Relaxed surfaces of SrGe2Mn2Al2Co2 (I4mm)

Miller indices refer to the conventional cell with roughly a = 4.1 Å, c = 16.7 Å. A slab's termination, or an adsorbate's site, needn't be the most stable one. Unless it was free, the lattice is the bulk crystal's, which may come from another functional.

A (001) slab (8 Al, 8 Co, 8 Ge, 8 Mn and 4 Sr atoms), relaxed in r2SCAN with the first 20 atoms held:
36
Lattice="5.7374 0 0 0 5.7374 0 0 0 33.0246" pbc="T T F"
Al 2.869 0 11.855
Al 0 2.869 11.855
Mn 1.434 1.434 13.582
Mn 4.303 1.434 13.582
Mn 1.434 4.303 13.582
Mn 4.303 4.303 13.582
Ge 0 0 15.065
Ge 2.869 2.869 15.065
Sr 2.869 0 16.512
Sr 0 2.869 16.512
Ge 0 0 17.952
Ge 2.869 2.869 17.952
Co 1.434 1.434 19.2
Co 4.303 1.434 19.2
Co 1.434 4.303 19.2
Co 4.303 4.303 19.2
Al 2.869 0 20.559
Al 0 2.869 20.559
Al 0 0 20.667
Al 2.869 2.869 20.667
Sr 0 0 7.975
Ge 2.869 0 9.132
Ge 0 2.869 9.132
Co 1.453 1.453 10.395
Co 4.284 1.453 10.396
Co 1.453 4.284 10.396
Co 4.284 4.284 10.395
Al 0 0 11.727
Al 2.869 2.869 11.776
Mn 1.42 1.42 22.392
Mn 4.318 1.42 22.392
Mn 1.42 4.318 22.392
Mn 4.318 4.318 22.392
Ge 2.869 0 23.901
Ge 0 2.869 23.901
Sr 2.869 2.869 25.102

A (001) slab (4 Al, 4 Co, 4 Ge, 4 Mn and 2 Sr atoms), relaxed in r2SCAN with the first 8 atoms held:
18
Lattice="4.057 0 0 0 4.057 0 0 0 31.5773" pbc="T T F"
Al 2.028 2.028 11.855
Mn 2.028 0 13.582
Mn 0 2.028 13.582
Ge 0 0 15.065
Sr 2.028 2.028 16.512
Ge 0 0 17.952
Co 2.028 0 19.2
Co 0 2.028 19.2
Sr 0 0 7.896
Ge 2.028 2.028 9.103
Co 2.028 0 10.418
Co 0 2.028 10.419
Al 0 0 11.766
Al 2.028 2.028 20.579
Al 0 0 20.66
Mn 2.028 0 22.39
Mn 0 2.028 22.39
Ge 2.028 2.028 23.773
